Relaxed surfaces of ScTeRh (F-43m)

Miller indices refer to the conventional cell with roughly a = 6.3 Å. A slab's termination, or an adsorbate's site, needn't be the most stable one. Unless it was free, the lattice is the bulk crystal's, which may come from another functional.

A (110) slab (7 Rh, 7 Sc and 7 Te atoms), relaxed in r2SCAN+rVV10:
21
Lattice="4.4224 0 0 0 6.2542 0 0 0 28.1672" pbc="T T F"
Te 0 3.241 7.278
Sc 0 0.088 7.586
Rh 2.211 1.563 7.667
Sc 2.211 3.096 9.621
Rh 0 4.72 9.69
Te 2.211 6.204 9.687
Rh 2.211 1.528 11.879
Te 0 3.094 11.863
Sc 0 6.229 11.883
Sc 2.211 3.091 14.084
Rh 0 4.654 14.084
Te 2.211 6.216 14.084
Rh 2.211 1.528 16.288
Te 0 3.094 16.304
Sc 0 6.229 16.284
Sc 2.211 3.096 18.546
Rh 0 4.72 18.477
Te 2.211 6.204 18.48
Rh 2.211 1.563 20.5
Sc 0 0.088 20.581
Te 0 3.241 20.889

A (100) slab (10 Rh, 10 Sc and 10 Te atoms), relaxed in r2SCAN+rVV10:
30
Lattice="6.2542 0 0 0 6.2542 0 0 0 30.5355" pbc="T T F"
Rh 1.564 4.691 7.874
Te 3.258 0.131 8.898
Te 6.123 2.996 8.898
Sc 3.05 3.204 9.102
Sc 0.077 6.177 9.102
Rh 1.564 1.564 10.616
Rh 4.691 4.691 10.616
Sc 0.001 3.128 12.109
Sc 3.127 6.253 12.109
Te 3.126 3.128 12.16
Te 0.001 6.253 12.16
Rh 4.691 1.564 13.701
Rh 1.564 4.691 13.705
Sc 0 0 15.268
Te 3.128 0 15.268
Sc 3.127 3.127 15.268
Te 6.253 3.127 15.268
Rh 1.564 1.564 16.83
Rh 4.691 4.691 16.834
Te 0.001 0.001 18.376
Sc 3.127 0.001 18.427
Sc 0.001 3.126 18.427
Te 3.126 3.126 18.376
Rh 4.691 1.564 19.919
Rh 1.564 4.691 19.919
Sc 0.077 0.077 21.433
Sc 3.05 3.05 21.433
Te 6.123 3.258 21.637
Te 3.258 6.123 21.637
Rh 1.564 1.564 22.662

A (331) slab (10 Rh, 10 Sc and 10 Te atoms), relaxed in r2SCAN+rVV10 with the first 12 atoms held:
30
Lattice="4.4224 0 0 2.2112 9.6384 0 0 0 28.5308" pbc="T T F"
Te 4.422 4.058 11.754
Rh 2.211 2.536 12.113
Sc 4.422 1.015 12.472
Te 2.211 7.609 13.189
Rh 4.422 6.087 13.548
Sc 2.211 4.566 13.907
Te 2.211 1.522 14.624
Rh 0 0 14.983
Sc 4.422 8.117 15.341
Te 4.422 5.073 16.059
Rh 2.211 3.551 16.418
Sc 4.422 2.029 16.776
Te 4.422 2.941 7.418
Rh 2.211 1.529 8.033
Sc 4.422 0.017 8.273
Te 2.211 6.662 8.765
Rh 4.422 5.059 9.309
Sc 2.211 3.602 9.547
Te 2.211 0.486 10.379
Rh 2.211 8.658 10.702
Sc 4.422 7.051 10.962
Te 2.211 8.618 17.509
Rh 4.422 7.146 17.839
Sc 2.211 5.592 18.227
Te 2.211 2.484 18.904
Rh 4.422 1.03 19.248
Sc 4.422 9.115 19.666
Rh 2.211 4.527 20.487
Te 4.422 6.221 20.511
Sc 4.422 3.152 20.846

A (210) slab (20 Rh, 20 Sc and 20 Te atoms), relaxed in r2SCAN+rVV10 with the first 22 atoms held:
60
Lattice="7.6598 0 0 -2.5533 11.4186 0 0 0 28.8849" pbc="T T F"
Sc 5.107 1.142 12.345
Te 6.383 3.997 12.345
Sc 0 6.851 12.345
Te 1.277 9.706 12.345
Rh 3.83 3.426 13.044
Rh -1.277 9.135 13.044
Te 0 0 13.743
Sc 1.277 2.855 13.743
Te 2.553 5.709 13.743
Sc 3.83 8.564 13.743
Rh 0 5.138 14.442
Rh 2.553 10.848 14.442
Te 3.83 1.713 15.142
Sc 5.107 4.567 15.142
Te -1.277 7.422 15.142
Sc 0 10.277 15.142
Rh 1.277 1.142 15.841
Rh 3.83 6.851 15.841
Sc 6.383 0.571 16.54
Te 0 3.426 16.54
Sc 1.277 6.28 16.54
Te 2.553 9.135 16.54
Rh 6.185 2.528 7.781
Te 5.094 4.915 7.955
Te 0.08 10.34 8.054
Sc 3.968 1.866 8.329
Sc -1.124 7.54 8.36
Rh 2.65 4.018 9.038
Rh 5.185 9.628 9.04
Te 6.462 0.541 9.451
Te 1.307 6.342 9.461
Sc 2.536 9.17 9.549
Sc -0.047 3.488 9.586
Rh 3.904 0.037 10.31
Rh -1.26 5.782 10.303
Sc 3.845 5.118 10.911
Sc -1.246 10.833 10.916
Te 2.521 2.274 10.957
Te 5.068 7.974 10.99
Rh 0.002 1.713 11.654
Rh 2.553 7.455 11.652
Rh 5.116 2.856 17.228
Rh 0.014 8.587 17.238
Te 3.867 5.103 17.902
Te -1.289 10.811 17.92
Sc 2.53 2.284 17.967
Sc 5.074 8.001 17.976
Rh 1.332 4.639 18.58
Rh 3.798 10.345 18.575
Sc 6.469 3.997 19.306
Sc 1.305 9.726 19.329
Te 5.058 1.183 19.421
Te 0.005 6.912 19.436
Rh 2.492 0.6 19.838
Rh 5.005 6.34 19.855
Sc 2.562 5.915 20.512
Sc -0.001 0.177 20.57
Te 1.562 3.061 20.914
Te 3.815 8.687 20.851
Rh 6.713 2.298 21.102

A (210) slab (20 Rh, 20 Sc and 20 Te atoms), relaxed in r2SCAN+rVV10:
60
Lattice="6.2542 0 0 0 13.9849 0 0 0 28.8849" pbc="T T F"
Te 2.961 4.209 7.356
Sc 6.088 4.242 7.677
Rh 4.696 2.193 8.366
Rh 1.562 8.846 8.425
Te 6.088 6.946 8.723
Te 3.038 13.955 8.682
Sc 3.013 6.962 8.92
Sc 6.213 0.073 8.955
Rh 1.469 4.892 9.631
Rh 4.765 12.043 9.708
Te 3.215 9.857 10.136
Sc 3.131 2.811 10.229
Te 0.021 2.795 10.32
Sc 0.06 9.752 10.256
Rh 1.558 0.736 10.978
Rh 4.672 7.69 10.968
Sc 3.213 12.619 11.589
Te 3.132 5.583 11.668
Sc 6.245 5.63 11.668
Te 0.106 12.579 11.651
Rh 1.619 10.481 12.328
Rh 4.717 3.51 12.372
Te 3.176 1.402 13.046
Te 0.038 8.392 13.036
Sc 3.16 8.401 13.012
Sc 0.041 1.401 13.069
Rh 4.754 13.284 13.731
Rh 1.593 6.299 13.763
Sc 0.043 11.175 14.413
Te 3.175 11.19 14.42
Te 0.048 4.193 14.465
Sc 3.17 4.208 14.472
Rh 4.72 9.084 15.122
Rh 1.627 2.099 15.154
Te 3.165 6.992 15.849
Te 0.049 13.981 15.839
Sc 3.168 13.983 15.816
Sc 0.032 6.982 15.872
Rh 1.59 11.874 16.513
Rh 4.746 4.903 16.556
Te 3.233 2.805 17.234
Te 0.004 9.801 17.217
Sc 3.118 9.754 17.217
Sc 0.086 2.764 17.295
Rh 4.686 0.662 17.907
Rh 1.545 7.694 17.917
Sc 3.187 5.631 18.629
Te 3.148 12.588 18.564
Te 0.088 5.527 18.749
Sc 0.004 12.573 18.656
Rh 1.638 3.34 19.177
Rh 4.596 10.492 19.253
Sc 3.086 1.326 19.93
Sc 6.14 8.421 19.965
Te 6.165 1.429 20.203
Te 2.961 8.437 20.162
Rh 4.689 6.537 20.46
Rh 1.568 13.191 20.519
Sc 2.961 11.141 21.208
Te 6.088 11.174 21.529

A (210) slab (10 Rh, 10 Sc and 10 Te atoms), relaxed in r2SCAN+rVV10 with the first 12 atoms held:
30
Lattice="6.2542 0 0 -3.1271 6.9924 0 0 0 28.1856" pbc="T T F"
Sc 0 5.594 11.645
Te 3.127 5.594 11.645
Rh -1.564 3.496 12.345
Sc 0 1.398 13.044
Te 3.127 1.398 13.044
Rh 1.564 6.293 13.743
Te 0 4.195 14.442
Sc 3.127 4.195 14.442
Rh 1.564 2.098 15.142
Te 0 0 15.841
Sc 3.127 0 15.841
Rh -1.564 4.895 16.54
Te 3.044 4.228 7.358
Sc -0.113 4.243 7.666
Rh 4.75 2.177 8.319
Te 3.093 0.022 8.736
Sc 3.12 6.968 8.85
Rh 1.501 4.901 9.598
Sc 3.141 2.81 10.222
Te 0.033 2.773 10.292
Rh 1.543 0.692 10.927
Te 3.147 2.826 17.224
Sc 0.002 2.757 17.288
Rh 4.617 0.678 17.877
Sc 3.098 5.653 18.626
Te -0.011 5.536 18.708
Rh 1.512 3.383 19.149
Sc 2.927 1.326 19.882
Te -0.266 1.524 20.222
Rh -1.7 6.513 20.436

A (111) slab (4 Rh, 4 Sc and 4 Te atoms), relaxed in r2SCAN+rVV10 with the first 6 atoms held:
12
Lattice="4.4224 0 0 -2.2112 3.8299 0 0 0 27.5381" pbc="T T F"
Te 2.211 1.277 11.061
Rh 0 0 11.964
Sc 0 2.553 12.866
Te 0 0 14.672
Rh 0 2.553 15.574
Sc 2.211 1.277 16.477
Te 0 2.553 7.549
Rh 2.211 1.277 8.41
Sc 0 0 9.219
Te 0 2.553 18.29
Rh 2.211 1.277 19.15
Sc 0 0 20.03

A (110) slab (10 Rh, 10 Sc and 10 Te atoms), relaxed in r2SCAN+rVV10 with the first 6 atoms held:
30
Lattice="4.4224 0 0 0 6.2542 0 0 0 34.8008" pbc="T T F"
Sc 0 0 16.295
Rh 2.211 1.564 16.295
Te 0 3.127 16.295
Te 2.211 0 18.506
Sc 2.211 3.127 18.506
Rh 0 4.691 18.506
Te 0 3.288 7.276
Sc 0 0.134 7.583
Rh 2.211 1.609 7.662
Sc 2.211 3.14 9.618
Rh 0 4.763 9.689
Te 2.211 6.248 9.684
Sc 0 0.018 11.882
Rh 2.211 1.57 11.878
Te 0 3.138 11.861
Te 2.211 0.002 14.084
Sc 2.211 3.129 14.081
Rh 0 4.693 14.09
Sc 0 0.002 20.72
Rh 2.211 1.566 20.711
Te 0 3.129 20.717
Te 2.211 0.011 22.94
Sc 2.211 3.146 22.919
Rh 0 4.697 22.922
Rh 2.211 1.636 25.111
Te 0 3.121 25.116
Sc 0 0.013 25.183
Rh 0 4.736 27.139
Sc 2.211 3.261 27.218
Te 2.211 0.161 27.525
